Relaxed structures from a DFT study of the aqueous cleavage of the Ga-Sb bond of GaCl2(H2O)-SbH2 (a cluster model of GaSb) by OH⁻; 3 further explicit waters, hydrolysis

They can include metastable forms and fragments. Learned potentials proposed many of the starting structures.

The reactants' complex (2 Cl, 1 Ga, 11 H, 5 O and 1 Sb atoms, charge -1, singlet), relaxed in B3LYP-D4 in a continuum of water:
20
pbc="F F F"
O 0.326 -0.669 -2.77
Ga 0.041 0.867 1.664
Cl 1.424 2.077 3.011
Cl -1.54 0.037 3.112
Sb -0.993 2.054 -0.443
O -2.926 -1.4 0.435
O 1.067 -0.636 1.147
O -0.455 -2.186 -0.521
O 2.381 0.083 -1.107
H -0.307 0.066 -2.792
H 1.085 -0.326 -2.234
H -1.67 3.301 0.533
H 0.442 2.975 -0.68
H -2.667 -0.95 1.258
H 1.564 -1.039 1.875
H 0.113 -1.703 0.13
H -0.264 -1.729 -1.37
H -2.063 -1.692 0.05
H 2.475 1.046 -1.056
H 1.967 -0.176 -0.241

The products' complex (2 Cl, 1 Ga, 11 H, 5 O and 1 Sb atoms, charge -1, singlet), relaxed in B3LYP-D4 in a continuum of water:
20
pbc="F F F"
O 0.268 1.294 -1.241
Ga -0.01 -0.432 -1.849
Cl 1.895 -1.263 -2.696
Cl -1.553 -0.449 -3.462
Sb -2.823 1.135 1.077
O -0.473 -1.553 -0.455
O 1.093 -0.919 1.701
O 0.914 1.836 1.307
O 3.441 -1.377 0.314
H -1.385 -1.395 -0.165
H -3.013 0.607 -0.545
H -2.521 -0.471 1.609
H -4.509 0.958 1.377
H 0.681 1.682 0.351
H 0.623 1.88 -1.925
H 1.044 0.064 1.681
H 0.091 2.16 1.704
H 0.495 -1.192 0.961
H 3.113 -1.349 -0.6
H 2.63 -1.217 0.857
